Relaxed structures: P63/mmc Dy(0001) on I41/amd YVO4(100)

4 cells of Dy(0001) on 1 of YVO4(100), with [1-100] along [001]; the film is strained by +0.2% and −1.9% in the plane and +0.7% along its normal. The learned potential PET-MAD placed the film on the substrate, for up to three pairs of terminations. DFT then relaxed up to 6 Å on each side of the interface, with the rest of the substrate held and the rest of the film rigid, and the same atoms of each slab alone.

The interface (20 Dy, 48 O, 12 V and 12 Y atoms), relaxed in r2SCAN+rVV10:
92
Lattice="6.2837 0 0 0 7.1039 0 0 0 48" pbc="T T F"
O 5.881 0.001 7.402
O 5.119 3.547 7.401
O 3.581 1.297 8.536
O 1.136 2.249 8.535
O 1.136 4.851 8.53
O 3.584 5.801 8.534
V 6.276 3.55 8.587
V 4.726 7.101 8.59
Y 3.182 3.549 8.727
Y 1.534 7.101 8.726
O 5.217 3.552 9.965
O 5.785 7.098 9.967
O 2.678 3.553 10.903
O 2.038 7.1 10.905
V 3.14 0 12.215
O 4.229 1.308 12.218
O 0.488 2.243 12.218
V 1.575 3.552 12.214
Y 4.727 3.552 12.189
O 0.484 4.859 12.22
O 4.228 5.795 12.223
Y 6.272 7.103 12.192
O 2.048 0 13.52
O 2.665 3.552 13.52
O 5.807 0 14.445
O 5.189 3.552 14.445
Y 1.571 0 15.758
V 4.713 0 15.758
O 3.619 1.313 15.758
O 1.094 2.239 15.758
V 0 3.552 15.758
Y 3.142 3.552 15.758
O 1.094 4.865 15.758
O 3.619 5.79 15.758
O 5.807 0 17.072
O 5.189 3.552 17.072
O 2.048 0 17.997
O 2.665 3.552 17.997
Y 0 0 19.31
V 3.142 0 19.31
O 4.236 1.313 19.31
O 0.477 2.239 19.31
V 1.571 3.552 19.31
Y 4.713 3.552 19.31
O 0.477 4.865 19.31
O 4.236 5.79 19.31
O 2.048 0 20.624
O 2.665 3.552 20.624
O 5.807 0 21.549
O 5.189 3.552 21.549
V 4.692 0.001 22.845
O 1.133 2.233 22.82
V 0.06 3.553 22.804
Y 3.173 3.553 22.819
O 1.133 4.873 22.819
Y 1.569 0.001 22.865
O 3.603 1.311 22.88
O 3.603 5.795 22.881
O 5.72 0.002 24.219
O 5.334 3.553 24.184
O 2.748 3.558 25.043
O 1.88 0.009 25.192
Y 4.639 3.561 26.245
V 1.522 3.561 26.314
Y 6.205 0.01 26.384
V 3.053 0.009 26.471
O 4.2 1.374 26.721
O 4.2 5.749 26.721
O 0.411 2.248 26.764
O 0.41 4.874 26.758
O 2.612 3.562 27.842
O 2.099 0.009 28.057
Dy 3.55 1.757 28.936
Dy 3.55 5.366 28.935
Dy 0.543 3.561 29.02
Dy 0.583 0.01 29.709
Dy 4.824 3.563 31.923
Dy 4.605 0.011 32.055
Dy 1.644 1.861 32.06
Dy 1.644 5.264 32.06
Dy 0.522 0.01 34.804
Dy 3.664 1.786 34.804
Dy 0.522 3.562 34.804
Dy 3.664 5.338 34.804
Dy 4.729 0.003 37.685
Dy 1.587 1.779 37.685
Dy 4.729 3.555 37.685
Dy 1.587 5.331 37.685
Dy 3.659 1.774 40.445
Dy 0.517 3.55 40.445
Dy 3.659 5.326 40.445
Dy 0.517 7.102 40.445

The slab of I41/amd YVO4(100) alone (48 O, 12 V and 12 Y atoms), relaxed in r2SCAN+rVV10:
72
Lattice="6.2837 0 0 0 7.1039 0 0 0 33.6" pbc="T T F"
O 5.881 0.001 6.668
O 5.119 3.547 6.667
O 3.581 1.297 7.802
O 1.136 2.249 7.801
O 1.136 4.851 7.796
O 3.584 5.801 7.8
V 6.276 3.55 7.853
V 4.726 7.101 7.856
Y 3.182 3.549 7.993
Y 1.534 7.101 7.992
O 5.217 3.552 9.231
O 5.785 7.098 9.233
O 2.678 3.553 10.169
O 2.038 7.1 10.17
V 3.14 0 11.481
O 4.229 1.308 11.484
O 0.488 2.243 11.484
V 1.575 3.552 11.48
Y 4.727 3.552 11.455
O 0.484 4.859 11.486
O 4.228 5.795 11.489
Y 6.272 7.103 11.458
O 2.048 0 12.786
O 2.665 3.552 12.786
O 5.807 0 13.711
O 5.189 3.552 13.711
Y 1.571 0 15.024
V 4.713 0 15.024
O 3.619 1.313 15.024
O 1.094 2.239 15.024
V 0 3.552 15.024
Y 3.142 3.552 15.024
O 1.094 4.865 15.024
O 3.619 5.79 15.024
O 5.807 0 16.338
O 5.189 3.552 16.338
O 2.048 0 17.263
O 2.665 3.552 17.263
Y 0 0 18.576
V 3.142 0 18.576
O 4.236 1.313 18.576
O 0.477 2.239 18.576
V 1.571 3.552 18.576
Y 4.713 3.552 18.576
O 0.477 4.865 18.576
O 4.236 5.79 18.576
O 2.048 0 19.89
O 2.665 3.552 19.89
O 5.807 0 20.815
O 5.189 3.552 20.815
Y 1.584 0.001 22.14
V 4.717 0.001 22.121
O 3.63 1.312 22.116
O 1.082 2.241 22.117
Y 3.128 3.553 22.14
V 6.279 3.553 22.121
O 1.082 4.864 22.116
O 3.63 5.793 22.116
O 5.818 0.001 23.433
O 5.177 3.554 23.433
O 2.077 0.001 24.365
O 2.634 3.554 24.364
Y 0.036 0.002 25.613
Y 4.674 3.554 25.612
V 3.128 0.002 25.744
V 1.582 3.554 25.742
O 4.269 1.306 25.793
O 0.44 2.25 25.792
O 0.44 4.858 25.793
O 4.27 5.802 25.796
O 1.976 0.003 26.935
O 2.732 3.554 26.935

The strained slab of P63/mmc Dy(0001) alone (20 Dy atoms), relaxed in r2SCAN+rVV10:
20
Lattice="6.2837 0 0 0 7.1039 0 0 0 25.6" pbc="T T F"
Dy 0.464 0.012 7.256
Dy 3.607 1.788 7.255
Dy 0.465 3.564 7.253
Dy 3.606 5.34 7.257
Dy 4.649 0.013 9.982
Dy 1.508 1.789 9.981
Dy 4.65 3.564 9.981
Dy 1.507 5.34 9.982
Dy 0.46 0.016 12.807
Dy 3.602 1.792 12.807
Dy 0.46 3.568 12.807
Dy 3.602 5.344 12.807
Dy 4.667 0.009 15.688
Dy 1.525 1.785 15.688
Dy 4.667 3.561 15.688
Dy 1.525 5.337 15.688
Dy 0.455 0.004 18.448
Dy 3.597 1.78 18.448
Dy 0.455 3.555 18.448
Dy 3.597 5.332 18.448
